Relaxed structures: amorphous Al69Y31 oxynitride with 30% N

A learned potential made each cell by melting and quenching, and DFT then relaxed it at 0 K.

A cell of the glass, with its volume free (Al30N17O39Y13), relaxed in r2SCAN+rVV10:
99
Lattice="10.8239 0 0 0 10.8239 0 0 0 10.8239" pbc="T T T"
O 3.617 8.333 0.045
Al 10.015 5.396 0.109
Al 4.5 6.796 0.103
N 0.422 6.797 0.238
N 6.201 7.324 0.601
Al 10.521 8.487 0.628
Al 1.658 0.122 0.916
O 1.165 1.827 0.904
O 8.758 8.096 1.014
O 8.495 0.171 1.181
Y 5.127 9.549 1.231
N 2.074 4.375 1.35
O 4.64 5.556 1.414
O 4.363 2.657 1.593
Y 8.66 2.737 1.572
Al 1.007 5.811 1.705
N 0.412 9.817 1.719
N 10.074 4.67 1.823
Al 6.392 5.86 1.79
N 3.234 10.629 1.889
O 6.88 4.127 1.98
Al 3.698 4.253 2.11
Al 9.694 10.614 2.455
Al 7.713 8.358 2.558
Al 3.692 1.376 2.685
Y 0.777 2.94 2.902
O 1.477 7.022 2.906
O 7.393 6.632 3.028
N 9.845 1.523 3.083
Y 1.961 9.129 3.203
N 6.222 9.378 3.291
N 8.921 9.318 3.562
Y 9.103 5.453 3.726
O 5.092 1.172 3.78
O 2.396 1.839 3.817
O 4.187 4.251 3.825
Y 6.068 3.121 3.944
O 1.032 4.707 4.194
Al 5.048 10.328 4.399
Al 1.152 6.436 4.547
N 8.39 3.528 4.606
Al 9.354 1.923 4.789
Al 7.512 9.822 4.778
O 0.615 9.605 4.893
O 3.409 9.825 4.913
Al 9.888 8.651 4.992
N 10.318 6.861 5.102
O 8.393 0.603 5.533
Y 2.755 4.338 5.513
O 2.621 6.672 5.467
Y 1.683 0.623 5.607
O 0.037 2.095 5.754
O 5.965 10.215 5.907
O 6.216 3.252 6.159
N 8.332 8.826 6.172
Al 7.879 3.949 6.325
O 3.236 2.341 6.577
Y 3.671 8.248 6.571
Al 10.105 6.1 6.768
N 8.186 5.782 6.937
Al 8.73 10.469 6.984
O 0.727 4.981 7.082
Al 4.836 3.055 7.194
O 4.172 4.702 7.159
Al 7.419 7.531 7.206
O 5.584 7.208 7.311
O 10.296 10.007 7.598
O 1.556 0.821 7.811
Y 0.281 2.97 7.836
N 8.764 3.404 7.872
Y 5.789 10.733 8.142
Al 5.043 5.762 8.214
O 10.484 7.076 8.16
O 3.891 9.881 8.189
Al 3.027 1.683 8.336
O 2.289 7.967 8.289
O 7.974 0.417 8.458
N 4.853 1.923 8.634
Al 8.01 4.944 8.642
Al 9.678 8.553 8.565
N 7.889 8.242 8.854
Al 8.627 2.024 8.982
O 6.265 4.733 8.986
Y 1.497 6.112 9.022
Al 0.38 10.788 8.989
O 10.27 1.452 9.309
O 2.251 2.968 9.261
Al 2.904 9.135 9.441
O 3.888 5.977 9.522
O 0.144 4.245 9.941
O 10.411 9.378 9.929
O 1.903 10.483 10.029
O 8.466 5.737 10.179
Y 5.567 3.077 10.443
O 6.045 10.534 10.406
N 7.589 2.231 10.458
Al 7.739 7.465 10.47
Al 7.626 0.373 10.565
Al 1.46 3.295 10.79

A cell of the glass, with its volume free (Al29N17O39Y14), relaxed in r2SCAN+rVV10:
99
Lattice="10.6366 0 0 0 10.6366 0 0 0 10.6366" pbc="T T T"
O 4.101 3.352 0.034
O 5.934 8.364 0.209
Al 7.98 0.133 0.269
Y 0.87 0.096 0.405
O 9.055 3.86 0.484
N 9.339 1.274 0.657
Al 0.931 6.438 0.698
Al 9.553 8.336 0.744
N 3.038 9.265 0.698
Y 4.147 7.167 0.827
Al 5.24 4.319 0.975
Y 2.189 3.633 1.148
N 8.664 6.697 1.184
Al 7.133 7.736 1.382
N 8.142 9.3 1.429
Y 4.663 0.029 1.471
O 6.792 0.841 1.538
Al 8.079 2.722 1.558
N 0.492 8.019 1.6
O 3.914 5.034 2.013
N 6.535 3.71 2.074
N 0.963 5.423 2.256
Al 2.046 8.846 2.29
O 5.946 7.134 2.558
O 4.231 1.837 2.655
N 1.846 10.629 2.729
Al 10.14 6.714 2.807
Al 7.386 10.281 2.822
Al 2.702 5.803 3.01
O 1.562 2.63 3.089
O 8.874 2.683 3.155
N 3.167 7.589 3.171
O 5.672 9.685 3.333
Y 10.397 0.946 3.385
Al 5.603 2.759 3.367
Al 2.742 1.379 3.545
Y 6.84 5.411 3.772
O 9.163 5.594 3.932
O 8.695 10.381 3.948
Al 4.848 8.063 4.033
Y 0.351 4.136 4.138
O 10.625 7.686 4.228
O 6.666 1.721 4.349
O 5.219 4.037 4.536
O 2.405 5.075 4.56
Al 8.243 2.501 4.913
O 10.104 2.388 5.141
O 5.863 7.018 5.129
O 3.377 1.3 5.2
O 0.372 0.046 5.371
Y 1.778 7.225 5.368
Y 5.505 0.128 5.46
Y 9.495 8.953 5.611
O 7.917 4.153 5.72
Al 9.153 5.512 5.811
N 3.947 8.941 5.753
Y 3.75 4.296 6.087
O 8.416 6.99 6.261
N 7.249 9.498 6.27
N 0.2 5.09 6.365
Al 6.864 7.756 6.43
Y 2.26 10.406 6.404
Al 10.186 1.226 6.502
O 8.398 1.644 6.619
O 3.316 6.308 6.775
N 0.85 8.311 7.089
O 1.004 1.957 7.242
Al 4.224 7.757 7.192
O 6.124 1.079 7.333
Al 7.764 0.117 7.474
Al 0.555 3.735 7.539
O 9.636 10.462 7.586
Y 7.55 3.314 7.989
O 5.257 4.467 8.041
N 5.923 7.526 8.036
N 2.257 4.071 8.228
Y 1.649 6.361 8.424
Al 0.245 9.447 8.383
O 3.798 1.965 8.474
O 9.763 3.219 8.572
O 3.365 8.015 8.741
Al 1.995 1.835 8.758
N 1.809 10.534 8.813
Al 5.377 1.27 8.87
Al 6.104 5.866 8.883
Al 3.88 3.716 8.974
O 7.777 5.336 9.041
Al 6.113 8.978 9.225
O 7.439 10.187 9.244
Al 3.159 9.524 9.55
O 4.822 10.303 9.465
O 6.599 2.253 9.638
O 10.548 6.011 9.93
O 10.167 9.177 9.954
Al 10.039 2.637 10.253
N 1.207 2.239 10.387
Al 8.913 5.483 10.426
O 5.504 5.679 10.514
O 2.446 6.094 10.552

A cell of the glass, with its volume free (Al29N16O39Y13), relaxed in r2SCAN+rVV10:
97
Lattice="10.7157 0 0 0 10.7157 0 0 0 10.7157" pbc="T T T"
N 8.955 0.406 0.054
Y 6.414 4.646 0.381
Al 7.366 7.77 0.447
O 3.038 8.355 0.55
O 7.086 2.493 0.551
O 4.183 1.069 0.8
Y 10.297 5.484 0.761
O 6.035 6.656 0.853
Al 1.388 7.757 0.922
O 1.396 3.853 0.993
O 6.436 9.173 1.163
O 4.125 4.245 1.301
Al 10.142 10.366 1.4
Y 2.332 10.493 1.447
Al 7.994 1.349 1.522
O 8.745 7.264 1.504
O 0.601 0.989 1.637
N 1.663 6.425 2.056
Y 4.767 7.796 2.131
N 0.72 8.974 2.136
Al 2.449 4.821 2.154
Al 4.816 1.155 2.479
O 6.536 0.778 2.606
O 6.731 4.36 2.735
O 9.679 4.709 2.681
Al 7.091 9.78 2.656
N 8.877 10.127 2.72
Y 0.182 2.817 2.841
Al 4.995 4.171 2.865
O 8.791 2.004 2.999
O 4.054 10.366 3.02
Y 9.549 8.05 3.347
O 4.282 5.646 3.361
Al 1.762 7.746 3.352
Al 8.191 4.928 3.519
N 4.576 2.578 3.65
O 6.635 8.452 3.687
N 1.873 4.074 3.76
N 3.405 7.943 4.105
Al 9.364 0.469 4.204
Y 6.895 2.329 4.559
O 8.395 6.444 4.602
O 0.68 7.105 4.623
Al 3.66 9.651 4.634
O 0.076 1.437 4.664
Al 3.14 3.197 4.736
O 1.97 10.096 4.817
Al 1.303 5.389 4.967
Al 4.044 6.423 4.951
O 8.161 4.012 5.051
Al 6.963 7.547 5.167
O 9.852 9.635 5.307
O 7.974 0.639 5.36
Al 1.408 0.819 5.641
N 5.595 6.623 5.83
O 10.685 4.812 6.005
Al 8.979 5.267 5.983
N 2.853 5.411 6.047
N 2.551 2.17 6.089
O 4.588 10.006 6.086
O 5.722 2.88 6.319
Y 0.911 8.658 6.375
Al 8.511 10.062 6.464
N 7.542 8.534 6.604
Y 4.477 1.286 7.052
O 1.212 10.662 7.214
Y 5.939 4.869 7.252
Y 1.259 3.592 7.449
N 8.12 5.606 7.564
Y 5.476 8.381 7.633
O 10.103 7.624 7.65
Al 3.147 6.039 7.839
Al 8.352 7.502 7.937
O 8.905 -0.001 8.1
N 2.104 7.524 8.211
O 4.771 6.39 8.395
O 2.655 4.575 8.736
Al 0.472 6.778 8.736
Al 1.689 0.63 8.761
O 8.515 2.774 8.83
O 0.457 1.925 8.876
Al 8.914 4.563 8.853
O 10.643 5.041 8.889
N 3.317 1.426 8.981
N 6.291 0.595 9.109
Al 9.545 1.312 9.167
O 4.258 9.482 9.17
O 5.724 3.621 9.257
N 7.572 8.304 9.412
Al 6.861 2.271 9.504
Al 2.745 8.704 9.498
Al 7.749 10.151 9.492
Al 4.624 0.383 9.846
O 1.624 10.051 9.969
Y 3.143 3.221 10.317
O 8.418 5.041 10.444
O 0.331 7.272 10.384

A cell of the glass, with its volume free (Al30N17O39Y13), relaxed in r2SCAN+rVV10:
99
Lattice="10.7026 0 0 0 10.7026 0 0 0 10.7026" pbc="T T T"
N 1.925 0.096 0.071
O 0.273 8.525 0.055
O 6.109 3.186 0.173
O 1.783 5.967 0.273
Al 0.638 4.694 0.397
N 6.516 6.803 0.904
O 9.658 0.477 1.008
Al 6.406 0.478 1.105
O 4.567 0.656 1.198
O 3.798 7.795 1.335
Y 0.745 1.544 1.504
Al 2.966 6.172 1.617
O 9.416 7.025 1.729
Y 1.78 9.056 1.826
Y 8.927 9.241 1.935
O 0.238 4.702 2.058
Al 7.798 6.202 2.127
N 6.775 9.712 2.113
N 8.026 4.353 2.207
Y 5.816 3.512 2.265
O 3.888 4.937 2.466
O 6.743 1.506 2.611
Y 5.524 8.076 2.69
Al 0.09 6.416 2.783
O 2.162 0.569 2.89
Al 3.91 0.814 2.862
N 1.833 6.96 2.914
Al 9.59 4.201 3.144
O 0.011 9.197 3.293
O 4.114 2.414 3.478
O 10.352 2.589 3.51
N 7.141 6.962 3.629
Al 6.665 0.045 3.742
O 4.761 10.267 3.939
Al 4.025 4.908 4.21
N 9.829 5.77 4.199
O 8.28 9.963 4.215
O 5.744 4.352 4.487
Al 2.522 7.28 4.624
Y 9.053 1.31 4.761
Al 6.232 6.019 4.844
N 4.338 6.675 4.778
O 2.247 9.073 4.851
Y 1.728 2.19 4.968
Al 0.468 9.568 5.004
Y 8.458 7.83 5.118
O 6.821 1.14 5.313
O 3.243 3.996 5.518
Al 3.713 9.969 5.492
N 0.31 0.57 5.573
Y 5.045 2.4 5.585
Al 0 5.546 5.728
O 3.363 0.965 5.815
N 1.572 6.545 6.043
O 0.794 4.005 6.186
N 6.743 6.744 6.443
N 10.195 8.611 6.433
Al 4.85 7.146 6.657
Al 2.432 5.013 6.776
N 4.335 8.877 6.784
O 9.254 2.037 6.878
O 9.415 5.466 6.986
Al 0.996 7.871 7.234
Al 10.656 0.845 7.346
O 5.8 2.785 7.542
O 3.863 5.902 7.616
Al 7.945 6.134 7.709
O 7.417 9.86 7.658
Y 7.379 1.438 7.802
Al 9.046 9.116 7.954
O 1.057 2.003 8.056
Y 10.242 3.745 8.088
O 1.739 9.36 8.098
Al 3.509 9.138 8.351
O 2.103 4.439 8.535
O 0.98 6.854 8.677
N 9.995 10.515 8.784
N 8.76 7.566 8.963
N 7.151 5.279 9.099
Al 6.267 9.746 9.065
Al 2.076 2.775 9.22
Y 5.127 4.111 9.164
O 4.529 10.344 9.21
Al 2.655 6.187 9.304
O 5.962 8.067 9.417
O 8.945 2.385 9.486
O 3.385 7.831 9.5
Al 0.851 9.85 9.632
O 3.646 2.284 9.659
Al 10.337 7.05 9.842
Al 7.268 6.958 9.948
N 7.158 0.288 10.112
Al 8.963 0.695 10.099
O 10.04 5.222 10.062
Al 3.637 0.67 10.37
O 4.105 5.639 10.396
O 1.055 3.072 10.648
Al 4.796 7.282 10.569
Y 8.073 4.003 10.667

A cell of the glass, with its volume free (Al30N17O39Y13), relaxed in r2SCAN+rVV10:
99
Lattice="10.8157 0 0 0 10.8157 0 0 0 10.8157" pbc="T T T"
O 10.767 4.82 0.243
O 6.693 7.417 0.267
O 2.515 3.885 0.415
Y 8.542 6.173 0.464
Y 4.534 7.207 0.503
Al 1.99 2.232 0.638
Al 9.886 3.219 0.74
N 5.962 3.001 0.767
O 2.347 6.632 0.838
N 3.484 1.221 0.904
O 7.104 10.112 1.044
O 8.52 1.895 1.125
Al 1.48 5.145 1.129
Al 8.636 0.134 1.228
O 0.577 8.673 1.319
O 0.433 2.239 1.491
O 8.69 4.271 1.62
Al 2.124 8.099 1.834
N 3.806 8.899 1.899
Al 4.789 2.13 2.03
Al 7.417 3.083 1.95
O 8.719 7.735 1.989
Al 3.594 10.683 2.246
Al 10.044 8.747 2.425
O 5.261 6.771 2.518
Y 6.751 8.527 2.479
Al 0.282 0.949 2.74
N 9.729 10.567 2.653
O 1.171 4.947 2.905
O 1.943 0.213 3.003
O 4.019 3.394 3.048
N 4.954 0.678 3.2
N 2.14 7.589 3.566
Al 4.01 7.719 3.596
O 7.03 3.224 3.652
Y 5.755 5.128 3.897
Al 0.723 3.696 4.103
O 10.149 8.127 4.129
O 7.227 9.782 4.305
N 0.413 1.866 4.357
Al 2.23 5.887 4.414
Al 5.554 10.484 4.55
O 3.975 6.176 4.643
O 7.363 6.649 4.583
O 4.954 8.784 4.643
Al 3.532 3.109 4.702
Al 0.996 8.313 4.734
Al 1.737 0.615 4.756
Y 9.277 10.303 4.887
O 10.012 4.063 4.955
Y 9.405 6.124 5.11
N 2.121 4.183 5.236
N 0.843 9.985 5.417
O 3.046 1.55 5.55
O 5.031 3.635 5.487
Y 6.865 2.234 5.731
O 1.077 6.781 5.727
Al 10.244 2.48 5.915
Y 6.63 8.15 6.074
N 8.859 1.32 6.224
N 5.587 0.349 6.297
O 8.39 9.321 6.866
Al 3.902 0.863 6.967
Al 1.927 3.967 7.079
Al 5.121 4.329 7.09
O 8.934 5.536 7.135
N 5.995 6.025 7.155
Al 1.007 9.965 7.208
O 2.799 10.28 7.266
N 0.443 2.918 7.436
Al 1.702 6.954 7.387
Al 8.893 0.07 7.622
N 6.563 3.375 7.791
O 3.572 3.795 7.784
O 3.348 7.449 7.764
Al 7.413 5.062 7.917
O 0.896 8.362 7.949
O 1.393 5.404 8.041
Al 5.869 10.716 8.108
N 10.627 0.019 8.269
Al 4.967 6.913 8.318
Al 3.577 9.123 8.376
N 5.475 8.831 8.452
O 7.484 0.333 8.751
N 4.489 0.99 8.772
Al 0.255 1.695 8.807
Y 10.276 4.708 8.752
O 8.095 4.763 9.551
Y 7.447 2.48 9.715
O 4.654 5.777 9.652
O 1.715 1.523 9.834
O 9.838 2.636 9.802
O 9.375 7.563 9.82
O 2.759 9.574 9.879
Al 3.252 0.476 10.028
Y 4.305 3.609 9.964
Y 7.638 9.018 9.957
Y 0.182 9.054 9.955
O 9.383 10.25 10.641

A cell of the glass, with its volume free (Al29N16O39Y13), relaxed in r2SCAN+rVV10:
97
Lattice="10.8365 0 0 0 10.8365 0 0 0 10.8365" pbc="T T T"
Al 3.407 2.581 0.028
N 6.047 7.334 0.16
O 5.29 10.132 0.179
O 7.482 1.328 0.312
Y 8.687 4.862 0.541
Al 6.688 8.996 0.5
O 0.442 7.621 0.566
Al 5.816 3.805 0.716
O 9.774 3.091 0.857
Al 4.509 6.662 0.898
N 4.908 2.145 0.96
O 9.775 0.277 1.258
Y 0.684 1.844 1.267
O 2.337 3.66 1.281
Y 3.412 9.813 1.548
N 4.786 5.031 1.722
O 7.14 3.863 2.038
O 9.238 6.214 2.126
Al 10.636 7.308 2.107
O 3.627 7.689 2.145
N 7.378 9.415 2.125
O 1.721 0.116 2.194
Y 8.527 1.992 2.362
Al 9.078 9.973 2.403
Al 3.358 4.322 2.745
Al 5.044 1.617 2.829
O 9.832 8.57 3.054
Al 5.868 4.534 3.183
N 4.638 10.667 3.243
O 6.723 1.296 3.303
O 0.054 2.232 3.41
O 1.017 7.385 3.392
Y 7.621 7.454 3.384
Al 6.463 10.36 3.391
O 4.59 3.179 3.533
Al 2.785 7.18 3.659
O 9.186 0.1 3.914
Y 0.783 0.079 4.066
N 2.823 5.373 4.145
N 6.413 5.68 4.453
Al 10.595 7.705 4.75
O 6.702 9.237 4.765
Al 4.14 9.888 4.847
O 9.027 6.949 4.97
Al 10.482 2.673 5.078
N 3.514 8.15 5.095
O 2.602 10.814 5.158
O 8.695 2.875 5.281
Y 8.264 5.046 5.507
O 10.7 9.298 5.56
Al 1.676 5.292 5.655
Al 9.463 10.645 5.701
O 0.178 4.218 5.78
Y 4.648 6.246 5.917
O 0.774 6.804 5.908
N 10.767 1.137 6.037
Al 6.64 9.886 6.425
N 4.991 10.82 6.434
Al 3.175 0.633 6.646
N 8.062 0.156 6.812
Al 8.241 1.988 6.822
Y 1.849 8.51 6.818
O 3.752 2.259 7.052
N 2.791 5.155 7.15
O 6.666 2.763 7.314
Al 5.379 1.562 7.395
O 8.276 4.873 7.645
O 6.293 8.641 7.612
Al 0.124 1.459 7.812
Al 2.792 3.483 7.907
N 2.523 10.477 7.945
N 5.581 5.676 7.997
O 1.165 2.829 8.105
Y 10.438 4.425 8.119
O 9.391 2.348 8.177
Al 6.7 4.29 8.336
O 3.481 7.723 8.265
Al 3.863 5.776 8.704
Y 4.617 9.628 8.713
O 0.84 7.696 8.775
O 5.439 0.981 9.039
Y 7.144 7.191 9.019
O 0.13 0.369 9.235
Al 1.821 10.79 9.544
N 3.425 3.855 9.589
O 9.126 6.305 9.696
Al 2.343 7.8 9.716
Y 8.85 0.293 9.893
O 0.561 5.119 10.045
Al 10.74 6.844 9.975
O 7.847 9.268 10.01
O 6.825 4.134 10.128
O 2.592 9.401 10.358
N 3.16 6.377 10.458
O 2.322 1.259 10.618
Al 2.217 4.845 10.638
Al 5.845 0.968 10.743
